Relaxed point defects in Ba2TiSe4 (P21/m)

Each is one defect in a periodic cell, named by the atoms that it adds and removes. Nearby atoms may have rearranged, and its site needn't be the most stable one. Unless it was free, the lattice is the bulk crystal's, which may come from another functional.

One Se vacancy (Ba16Se31Ti8, charge +2), relaxed in r2SCAN:
55
Lattice="-4.2047 7.1033 -8.7464 -4.2047 -7.1033 -8.7464 -14.3744 0 0.0284" pbc="T T T"
Se -9.186 -0.138 -15.086
Se -16.385 -0.083 -15.04
Se -19.679 1.811 -14.293
Se -12.507 1.787 -14.272
Ba -11.665 -1.956 -13.773
Ba -18.954 -1.743 -13.789
Ba -8.068 1.822 -12.544
Ba -15.281 1.779 -12.403
Se -7.289 -1.669 -12.012
Se -14.425 -1.751 -11.945
Se -17.759 -3.651 -11.188
Se -10.636 0.12 -11.153
Se -17.867 0.015 -11.077
Se -17.944 3.474 -11.056
Se -10.685 3.491 -11.13
Se -10.302 -3.415 -10.594
Ti -16.4 -1.796 -10.609
Ti -16.497 5.272 -10.553
Ti -9.289 5.309 -10.581
Ti -9.034 -1.416 -10.465
Se -13.864 -5.37 -9.26
Ba -5.631 5.627 -9.256
Se -6.754 -5.28 -9.244
Ba -5.353 -2.073 -9.17
Se -13.891 1.79 -9.205
Ba -12.825 -1.77 -9.109
Ba -12.889 5.333 -9.084
Ba -17.117 -5.396 -8.366
Se -8 -0.366 -8.412
Ba -10.023 -5.633 -8.261
Ba -17.169 1.731 -8.332
Ba -10.224 2.029 -8.277
Se -16.104 -1.833 -8.238
Se -16.149 5.334 -8.192
Se -8.891 5.254 -8.221
Se -5.477 3.273 -7.142
Ti -6.354 -5.386 -6.883
Ti -13.505 -5.322 -6.903
Ti -6.649 1.243 -6.934
Ti -13.597 1.749 -6.836
Se -12.063 -3.517 -6.394
Se -12.128 -0.055 -6.362
Se -4.953 -3.565 -6.342
Se -12.237 3.605 -6.262
Se -4.93 -0.16 -6.242
Se -15.572 1.731 -5.496
Se -8.256 1.719 -5.296
Ba -7.59 -1.897 -4.969
Ba -14.722 -1.826 -5.044
Ba -11.056 1.696 -3.652
Ba -3.914 1.821 -3.648
Se -10.324 -1.861 -3.159
Se -3.139 -1.834 -3.214
Se -13.617 0.037 -2.417
Se -6.459 0.049 -2.385

One Se vacancy (Ba16Se31Ti8), loosely relaxed in r2SCAN:
55
Lattice="-4.2047 7.1033 -8.7464 -4.2047 -7.1033 -8.7464 -14.3744 0 0.0284" pbc="T T T"
Se -16.345 -0.046 -15.097
Se -9.006 0.153 -15.074
Se -19.7 1.805 -14.298
Se -12.517 1.906 -14.245
Ba -18.943 -1.766 -13.779
Ba -11.7 -1.688 -13.785
Ba -7.996 1.737 -12.369
Ba -15.257 1.783 -12.434
Se -14.473 -1.768 -11.914
Se -7.291 -1.739 -11.926
Se -17.825 -3.601 -11.145
Se -10.65 -3.601 -11.131
Se -17.842 0.04 -11.096
Se -10.642 0.054 -11.082
Se -17.852 3.503 -11.069
Se -10.619 3.491 -11.15
Ti -16.439 -1.784 -10.554
Ti -9.251 -1.783 -10.553
Ti -9.242 5.318 -10.561
Ti -16.446 5.327 -10.534
Se -6.657 -5.229 -9.359
Se -13.913 -5.329 -9.269
Se -13.934 1.762 -9.262
Se -6.729 1.73 -9.242
Ba -12.803 -1.786 -9.106
Ba -5.608 -1.847 -9.131
Ba -12.783 5.327 -9.104
Ba -5.61 5.402 -9.084
Ba -17.184 -5.309 -8.377
Ba -9.975 -5.316 -8.359
Ba -17.198 1.753 -8.338
Ba -10 1.793 -8.35
Se -16.12 -1.835 -8.183
Se -8.867 -1.8 -8.205
Se -16.05 5.34 -8.189
Se -8.879 5.314 -8.206
Ti -6.461 -5.399 -6.995
Ti -13.534 -5.324 -6.913
Ti -6.333 1.707 -6.896
Ti -13.543 1.772 -6.912
Se -12.139 -3.499 -6.356
Se -4.976 -0.184 -6.359
Se -12.141 -0.05 -6.36
Se -12.15 3.601 -6.356
Se -4.963 3.577 -6.368
Se -8.298 1.732 -5.55
Se -15.5 1.755 -5.543
Ba -14.718 -1.784 -5.017
Ba -7.602 -1.775 -5.027
Ba -11.035 1.776 -3.695
Ba -3.86 1.752 -3.702
Se -10.285 -1.763 -3.155
Se -3.073 -1.802 -3.186
Se -13.63 0.049 -2.36
Se -6.442 0.038 -2.366

One Se vacancy (Ba16Se31Ti8, charge +1, atomic moments summing to 0.7 μB), relaxed in r2SCAN:
55
Lattice="-4.2047 7.1033 -8.7464 -4.2047 -7.1033 -8.7464 -14.3744 0 0.0284" pbc="T T T"
Se -16.339 -0.045 -15.104
Se -9.007 0.166 -15.057
Se -19.712 1.803 -14.317
Se -12.532 1.917 -14.249
Ba -18.934 -1.779 -13.797
Ba -11.723 -1.774 -13.748
Ba -15.29 1.777 -12.427
Ba -7.92 1.697 -12.29
Se -14.497 -1.782 -11.92
Se -7.302 -1.737 -11.943
Se -10.583 3.5 -11.173
Se -17.856 -3.609 -11.137
Se -10.642 -3.601 -11.127
Se -17.856 0.038 -11.114
Se -10.641 0.055 -11.096
Se -17.865 3.491 -11.072
Ti -16.462 -1.795 -10.56
Ti -9.255 -1.777 -10.551
Ti -9.21 5.326 -10.564
Ti -16.469 5.324 -10.541
Se -13.876 -5.326 -9.28
Se -6.633 -5.158 -9.308
Se -13.94 1.763 -9.271
Ba -5.611 -1.745 -9.196
Se -6.7 1.732 -9.208
Ba -12.824 -1.774 -9.112
Ba -12.794 5.336 -9.116
Ba -5.566 5.321 -9.083
Ba -17.115 -5.372 -8.43
Ba -10.018 -5.29 -8.367
Ba -10.001 1.795 -8.355
Ba -17.185 1.734 -8.34
Se -16.153 -1.843 -8.187
Se -8.852 -1.786 -8.206
Se -8.82 5.341 -8.207
Se -16.079 5.362 -8.195
Ti -6.493 -5.437 -6.971
Ti -13.53 -5.325 -6.916
Ti -6.327 1.7 -6.863
Ti -13.542 1.773 -6.923
Se -12.14 -3.496 -6.362
Se -12.131 -0.044 -6.374
Se -12.147 3.605 -6.378
Se -5.005 -0.218 -6.338
Se -4.947 3.559 -6.338
Se -15.495 1.756 -5.548
Se -8.304 1.752 -5.539
Ba -14.704 -1.777 -5.031
Ba -7.686 -1.698 -4.981
Ba -3.834 1.746 -3.697
Ba -11.069 1.79 -3.708
Se -10.311 -1.774 -3.156
Se -3.038 -1.787 -3.174
Se -13.65 0.042 -2.376
Se -6.417 0.042 -2.358
